Relaxed structures from a DFT study of interstitial C near the interface of SiO2 on the polar faces of 4H-SiC

They can include metastable forms and reference structures, such as a clean host or a free molecule. Learned potentials proposed many of the starting structures, and made any amorphous part.

A periodic cell (C183H16O126Si240, charge -1, net moment 1 μB), relaxed in HSE06:
565
Lattice="10.6704 11.089 0 -11.524 11.089 0 -0.8096 0.6209 25.9901" pbc="T T T"
C 4.047 4.643 0.522
C 3.155 7.637 0.644
C 3.638 15.725 0.625
C 0.954 5.312 0.741
C -4.97 6.872 0.734
C 6.148 6.871 0.727
C -2.842 9.042 0.718
C 8.262 9.043 0.719
C -6.596 12.725 0.665
C 4.496 12.731 0.672
C 2.716 18.721 0.675
C 1.876 2.391 0.782
C -1.094 3.062 0.812
C -1.929 6.083 0.818
C 0.168 8.306 0.815
C -5.809 9.82 0.808
C 5.292 9.826 0.797
C -8.794 10.571 0.788
C 2.295 10.577 0.769
C -0.693 11.231 0.771
C 10.41 11.215 0.791
C -3.588 12.138 0.771
C 7.523 12.145 0.758
C 1.452 13.495 0.778
C -1.536 14.173 0.758
C -4.509 14.988 0.813
C 6.595 14.994 0.812
C -0.26 19.39 0.849
C 0.603 16.458 0.861
C -2.326 17.148 0.853
Si 2.739 5.862 1.185
Si -7.905 13.991 1.248
Si 2.269 16.942 1.246
Si 4.867 8.095 1.349
Si -4.083 10.336 1.298
Si 7.023 10.334 1.29
Si 3.185 13.998 1.282
Si 0.188 14.781 1.317
Si -5.798 16.227 1.316
Si 0.596 3.589 1.404
Si -2.371 4.333 1.408
Si -0.242 6.601 1.448
Si -3.267 7.333 1.361
Si -6.253 8.091 1.362
Si 1.88 8.836 1.355
Si -1.131 9.524 1.378
Si -7.077 11.048 1.382
Si 4.018 11.055 1.372
Si -10.077 11.759 1.403
Si 1.014 11.785 1.39
Si -4.943 13.275 1.385
Si 6.155 13.277 1.373
Si -2.793 15.418 1.416
Si 5.297 16.23 1.354
Si -0.592 17.637 1.448
Si -3.659 18.41 1.362
Si 1.447 19.911 1.378
Si -1.549 20.592 1.402
Si -1.9 12.493 1.494
Si 9.194 12.463 1.52
C 2.742 5.851 3.136
C -3.229 7.329 3.246
C -6.224 8.084 3.247
C 4.868 8.081 3.23
C 1.896 8.815 3.242
C -4.072 10.322 3.211
C 7.024 10.321 3.207
C -7.91 13.994 3.176
C 3.185 13.991 3.198
C -5.807 16.21 3.214
C 5.308 16.213 3.244
C 2.359 16.957 3.206
C -3.655 18.418 3.247
C 0.613 3.618 3.28
C -2.365 4.368 3.28
C -0.23 6.583 3.3
C -1.106 9.535 3.262
C -7.071 11.044 3.261
C 4.023 11.044 3.253
C -10.065 11.766 3.281
C 1.031 11.768 3.271
C -1.93 12.494 3.334
C -4.942 13.25 3.264
C 6.159 13.25 3.258
C 0.178 14.704 3.254
C -2.797 15.452 3.286
C -0.665 17.686 3.329
C 1.47 19.905 3.264
C -1.537 20.624 3.282
C 9.166 12.488 3.353
Si 2.335 4.133 3.83
Si 4.44 6.35 3.832
Si -4.513 8.582 3.848
Si 6.586 8.577 3.842
Si 1.897 15.235 3.827
Si 0.203 1.903 3.934
Si -0.658 4.854 3.901
Si -3.66 5.605 3.875
Si 1.489 7.082 3.856
Si -1.524 7.818 3.891
Si -7.5 9.313 3.883
Si 3.597 9.317 3.871
Si 0.609 10.041 3.882
Si -2.377 10.768 3.898
Si 8.717 10.759 3.912
Si -5.362 11.526 3.876
Si 5.733 11.526 3.87
Si -8.347 12.274 3.868
Si 2.746 12.278 3.868
Si -0.223 13.01 3.916
Si -3.231 13.733 3.901
Si 7.863 13.733 3.902
Si -6.223 14.486 3.857
Si 4.873 14.487 3.865
Si -1.074 15.947 3.892
Si -4.089 16.692 3.863
Si 4.025 17.443 3.87
Si 1.064 18.161 3.873
Si -1.945 18.899 3.905
Si 0.182 21.12 3.896
C 2.34 4.131 5.741
C 4.447 6.35 5.736
C -4.508 8.573 5.748
C 6.583 8.572 5.743
C 1.911 15.219 5.746
C 0.196 1.904 5.807
C -0.656 4.856 5.779
C -3.652 5.603 5.764
C -6.634 6.354 5.766
C 1.49 7.079 5.752
C -1.515 7.815 5.775
C -7.493 9.311 5.777
C 3.601 9.309 5.766
C 0.616 10.035 5.777
C -2.376 10.763 5.781
C 8.716 10.763 5.792
C -5.359 11.511 5.766
C 5.736 11.511 5.762
C -8.345 12.268 5.771
C 2.751 12.265 5.769
C -0.231 12.991 5.799
C -3.232 13.725 5.781
C 7.866 13.729 5.782
C -6.217 14.476 5.756
C 4.882 14.476 5.762
C -1.085 15.943 5.779
C -4.088 16.692 5.755
C 1.064 18.172 5.771
C -1.95 18.908 5.789
C 0.188 21.126 5.79
Si 0.638 3.634 6.385
Si -2.37 4.367 6.38
Si 2.759 5.849 6.385
Si -0.219 6.585 6.372
Si -3.234 7.335 6.368
Si -6.211 8.075 6.384
Si 4.88 8.073 6.372
Si 1.902 8.804 6.389
Si -1.09 9.539 6.397
Si -4.083 10.284 6.398
Si 7.009 10.283 6.399
Si -7.064 11.031 6.397
Si 4.031 11.031 6.392
Si -10.047 11.762 6.41
Si 1.048 11.763 6.402
Si -1.946 12.49 6.385
Si 9.147 12.49 6.391
Si -4.941 13.232 6.381
Si 6.154 13.232 6.383
Si -7.915 13.987 6.393
Si 3.179 13.988 6.389
Si 0.209 14.723 6.379
Si -2.797 15.456 6.372
Si -5.798 16.207 6.364
Si 5.305 16.207 6.374
Si 2.335 16.939 6.387
Si -0.647 17.673 6.371
Si -3.664 18.423 6.367
Si 1.476 19.892 6.397
Si -1.52 20.626 6.406
C -0.212 6.585 8.249
C -3.234 7.337 8.243
C -5.8 16.205 8.247
C -0.641 17.674 8.25
C -3.666 18.424 8.242
C 0.645 3.632 8.264
C -2.364 4.359 8.258
C -5.366 5.113 8.254
C 2.758 5.845 8.283
C -6.208 8.072 8.276
C 4.885 8.067 8.268
C -9.19 8.803 8.287
C 1.906 8.799 8.28
C -1.087 9.539 8.283
C -4.082 10.285 8.29
C 7.013 10.282 8.291
C -7.063 11.026 8.293
C 4.034 11.022 8.289
C -10.045 11.764 8.299
C 1.051 11.76 8.293
C -1.948 12.482 8.258
C 9.15 12.483 8.263
C -4.944 13.219 8.264
C 6.155 13.216 8.264
C -7.912 13.979 8.291
C 3.187 13.975 8.288
C 0.217 14.719 8.259
C -2.795 15.449 8.252
C 2.334 16.933 8.286
C -1.513 20.629 8.29
Si -1.933 6.118 8.826
Si -1.484 14.197 8.844
Si -4.533 14.95 8.834
Si 6.567 14.947 8.838
Si -2.361 17.206 8.822
Si -1.055 3.106 8.852
Si 1.053 5.349 8.912
Si -4.932 6.834 8.89
Si -7.907 7.57 8.913
Si 3.188 7.568 8.915
Si 0.198 8.304 8.899
Si -2.8 9.05 8.902
Si -5.787 9.789 8.923
Si 5.308 9.785 8.921
Si -8.765 10.526 8.917
Si 2.331 10.525 8.912
Si -11.761 11.269 8.911
Si -0.665 11.269 8.905
Si -3.649 12.011 8.915
Si 7.449 12.008 8.917
Si -6.641 12.745 8.941
Si 4.456 12.741 8.936
Si -9.613 13.493 8.928
Si 1.482 13.491 8.918
Si -7.49 15.701 8.918
Si 3.608 15.698 8.914
Si 0.626 16.437 8.904
Si -5.361 17.922 8.889
Si -0.228 19.391 8.9
Si -3.227 20.136 8.902
C -1.039 3.09 10.713
C -1.931 6.119 10.674
C -1.47 14.179 10.703
C -4.54 14.935 10.685
C 6.561 14.932 10.686
C -2.359 17.206 10.669
C 1.055 5.341 10.822
C -4.928 6.829 10.785
C -7.9 7.57 10.815
C 3.196 7.565 10.821
C 0.196 8.293 10.789
C -2.8 9.044 10.795
C -5.784 9.785 10.825
C 5.313 9.78 10.825
C -8.767 10.525 10.804
C 2.33 10.521 10.801
C -11.762 11.273 10.802
C -0.666 11.272 10.796
C -3.643 12.011 10.825
C 7.456 12.008 10.826
C -9.613 13.499 10.833
C 1.483 13.494 10.821
C -7.483 15.698 10.825
C 3.616 15.694 10.816
C 0.628 16.428 10.811
C -5.356 17.917 10.784
C -0.229 19.382 10.789
C -3.223 20.13 10.794
C -6.641 12.74 10.869
C 4.458 12.734 10.862
Si -2.361 4.351 11.089
Si -2.79 15.44 11.085
Si -5.322 5.089 11.38
Si -0.255 6.559 11.395
Si -3.213 7.297 11.384
Si -9.197 8.798 11.411
Si 1.9 8.796 11.414
Si -1.082 9.541 11.388
Si -4.074 10.279 11.435
Si 7.027 10.273 11.432
Si -10.049 11.764 11.406
Si 1.048 11.762 11.399
Si -1.934 12.513 11.448
Si 6.182 13.248 11.446
Si -4.916 13.252 11.448
Si 0.178 14.706 11.441
Si -5.75 16.18 11.386
Si 2.343 16.933 11.432
Si -0.681 17.646 11.385
Si -3.638 18.384 11.38
Si -1.506 20.628 11.391
Si -1.507 1.422 11.456
Si 0.607 3.62 11.458
Si 2.768 5.842 11.455
Si -6.193 8.061 11.457
Si 4.904 8.056 11.461
Si -7.073 10.998 11.475
Si 4.025 10.994 11.474
Si -7.919 13.99 11.498
Si 3.177 13.983 11.482
C -2.353 4.33 12.812
C -2.78 15.419 12.808
C -5.275 5.072 13.258
C -0.281 6.525 13.295
C -3.193 7.262 13.278
C -9.213 8.791 13.284
C 1.884 8.788 13.288
C -1.079 9.551 13.256
C -4.072 10.275 13.323
C 7.031 10.266 13.315
C -10.044 11.763 13.263
C 1.053 11.758 13.256
C -5.7 16.164 13.266
C 2.367 16.946 13.327
C -0.705 17.611 13.282
C -3.615 18.349 13.273
C -1.5 20.639 13.261
C -1.511 1.443 13.436
C 0.568 3.621 13.413
C 2.791 5.853 13.362
C 4.925 8.047 13.403
C -6.173 8.052 13.397
C -7.074 10.976 13.394
C 4.025 10.972 13.399
C -1.936 12.536 13.424
C -4.898 13.261 13.38
C 6.198 13.257 13.378
C 3.159 13.997 13.434
C 0.141 14.705 13.389
C -7.935 14.007 13.458
Si -0.902 4.787 13.842
Si -3.456 5.429 13.784
Si -1.498 7.808 13.837
Si -1.323 15.873 13.83
Si -3.878 16.518 13.783
Si -1.919 18.891 13.83
Si -2.739 2.874 13.871
Si -6.537 6.293 13.9
Si 4.564 6.29 13.924
Si 1.425 7.065 13.893
Si 6.672 8.514 13.949
Si -10.472 10.039 13.877
Si 0.621 10.036 13.868
Si -2.364 10.769 13.921
Si 8.735 10.761 13.93
Si 5.756 11.501 13.945
Si -3.162 13.964 13.867
Si 4.918 14.492 13.939
Si 1.001 18.151 13.872
Si 0.228 1.867 13.994
Si 2.253 4.189 14.041
Si -4.429 8.521 13.952
Si -7.537 9.211 14.023
Si 3.562 9.206 14.029
Si -5.352 11.511 13.957
Si -8.356 12.233 13.95
Si 2.737 12.227 13.952
Si -0.197 12.955 13.981
Si -6.168 14.498 13.958
Si 1.833 15.277 13.984
C -2.379 4.402 15.127
C -2.793 15.489 15.124
H 1.264 7.137 15.341
H 0.842 18.218 15.318
O -6.3 6.161 15.529
O -1.552 7.938 15.466
O -10.414 10.208 15.522
O 0.671 10.197 15.511
O -1.971 19.006 15.461
O 4.816 6.152 15.554
O 7.001 8.533 15.579
O -4.099 8.555 15.583
O -7.766 8.941 15.641
O 3.337 8.925 15.648
O -2.357 10.506 15.552
O 8.742 10.48 15.56
O -5.468 11.512 15.572
O 5.692 11.463 15.559
O -8.557 12.115 15.58
O 2.525 12.106 15.584
O 0.002 12.732 15.643
O -6.002 14.71 15.588
O 5.045 14.698 15.571
O 1.605 15.575 15.587
O 0.437 1.648 15.654
O 2.011 4.466 15.661
Si -2.604 8.996 16.115
Si -3.027 20.055 16.116
H -2.399 4.442 16.211
Si -9.977 11.626 16.206
Si 1.1 11.612 16.203
H -2.806 15.529 16.209
Si -6.318 15.993 16.522
Si 4.752 15.995 16.488
Si 1.963 16.238 17.015
H -0.636 1.687 17.134
Si 2.42 5.117 17.095
O 2.465 6.73 17.079
Si -8.023 8.246 17.098
Si 3.091 8.228 17.105
Si -5.312 11.816 17.134
Si 5.886 11.775 17.111
H -1.15 12.784 17.059
O 1.988 17.849 17.063
O 7.117 12.803 17.266
O -4.093 12.858 17.303
O -7.623 15.651 17.409
O 3.442 15.711 17.391
O -4.791 5.213 17.593
O -2.338 8.929 17.682
O -6.645 12.52 17.74
O 4.563 12.503 17.687
O -5.226 16.341 17.658
O -2.764 19.961 17.681
O -6.567 8.171 17.78
O 4.544 8.184 17.798
O -5.028 10.386 17.85
O 1.198 11.441 17.799
O -9.844 11.496 17.804
O 6.147 10.355 17.852
O -1.538 12.553 17.912
O -1.025 1.468 17.99
O -9.017 9.094 18.051
O 2.08 9.061 18.053
O 0.995 15.6 18.14
O 1.527 4.575 18.329
O -2.306 3.733 18.44
Si -2.926 13.2 18.365
Si 8.233 13.201 18.363
O -2.769 14.818 18.508
O -2.167 6.428 18.628
Si -5.518 9.048 18.627
Si 5.607 9.043 18.642
O -2.531 17.522 18.769
Si -2.701 7.936 18.899
Si -9.616 10.32 18.922
Si 1.47 10.281 18.924
Si -3.12 19.027 18.944
O -4.309 8.052 19.023
Si 4.128 13.262 19.042
O 2.541 13.551 18.968
Si -6.961 13.279 19.139
O -4.734 19.107 19.05
Si -5.188 5.013 19.191
O -8.514 13.687 19.279
Si -5.598 16.083 19.256
Si -2.364 5.022 19.42
O -6.013 14.535 19.4
O 4.953 14.588 19.37
Si 1.449 14.653 19.387
Si -2.77 16.092 19.512
H -6.142 6.011 19.63
O -0.372 21.132 19.613
Si 1.902 3.698 19.654
O 0.067 9.977 19.652
O -3.382 12.496 19.749
H -6.633 16.986 19.748
O 7.725 12.567 19.763
O -6.233 9.534 19.974
O 4.896 9.573 19.978
O 0.128 13.96 19.992
O -3.837 5.114 20.074
O 2.512 10.621 20.137
O -4.251 16.241 20.146
O 0.553 2.981 20.188
O -1.999 8.467 20.235
O -8.587 10.64 20.15
O 4.493 12.257 20.238
O -2.472 19.686 20.249
O -6.561 12.223 20.281
O -1.271 4.838 20.586
Si 4.057 10.766 20.649
Si -7.039 10.736 20.665
O -1.661 15.812 20.656
Si -1.011 9.609 20.797
C 2.37 15.596 20.756
Si -1.44 20.803 20.777
O 2.445 4.646 20.88
O 2.645 16.722 20.931
Si -2.869 12.169 21.24
Si -0.835 14.51 21.179
Si -0.501 3.586 21.272
O -1.932 10.85 21.256
O 9.223 10.989 21.273
Si 8.226 12.267 21.266
O -1.894 13.401 21.646
O -1.562 2.467 21.714
O 1.058 6.679 21.765
O -0.637 20.148 22.017
O -0.236 8.986 22.073
O 0.244 17.558 22.137
Si 1.659 5.229 22.18
O -6.579 10.649 22.212
O 4.509 10.711 22.201
O -4.185 12.004 22.186
O 6.905 12.048 22.194
O 0.226 14.936 22.327
O 0.413 4.203 22.476
Si 0.201 7.61 22.774
Si -0.48 18.808 22.875
Si -5.491 11.524 23.055
Si 5.611 11.548 23.066
O -1.125 6.774 23.222
Si 0.456 16.304 23.155
O -1.969 18.213 23.242
O 2.527 5.474 23.519
O -6.336 12.664 23.791
O 4.789 12.675 23.849
O 1.863 16.52 23.886
O -2.288 4.472 24.14
O 1.153 7.889 24.055
O -3.133 15.573 24.088
O 0.53 19.09 24.133
O -1.364 2.046 24.342
O -7.265 8.173 24.305
O 3.931 8.234 24.303
O -4.5 8.267 24.322
O 2.301 10.12 24.337
O 6.158 10.648 24.277
O -4.957 10.677 24.306
O -0.045 11.349 24.342
O -1.899 13.17 24.315
O -7.392 14.797 24.262
O 3.667 14.814 24.276
O -0.727 16.267 24.256
Si -2.2 16.947 24.27
O -6.477 17.112 24.328
O -4.846 19.333 24.33
O -6.127 6.008 24.359
O -8.763 10.111 24.364
O -2.421 10.408 24.366
O -11.113 11.285 24.361
O -8.9 12.676 24.397
O 2.201 12.675 24.383
O -2.824 21.487 24.362
Si -1.523 5.883 24.503
Si -7.851 16.266 24.633
Si -8.761 8.556 24.817
Si 2.423 8.577 24.787
Si -7.443 13.293 24.766
Si 3.642 13.31 24.775
Si 3.189 16.25 24.763
Si -5.866 7.53 24.857
Si 5.302 7.535 24.856
Si -3.819 9.688 24.858
Si 7.308 9.685 24.857
Si -9.615 11.333 24.937
Si 1.458 11.35 24.918
Si 9.617 11.648 24.922
Si -1.522 11.694 24.898
Si -2.88 14.257 25.045
Si -2.319 3.133 25.083
O -0.117 5.671 25.322
O -2.555 6.787 25.373
O -4.183 13.238 25.381
O 7.005 13.243 25.371
O -2.917 17.797 25.433
H 0.984 3.016 25.679
H -0.66 8.882 25.711
H -6.655 10.444 25.706
H 4.456 10.457 25.694
H 0.596 14.106 25.672
H -5.287 15.595 25.709
H 5.799 15.618 25.707
H -1.08 19.949 25.747
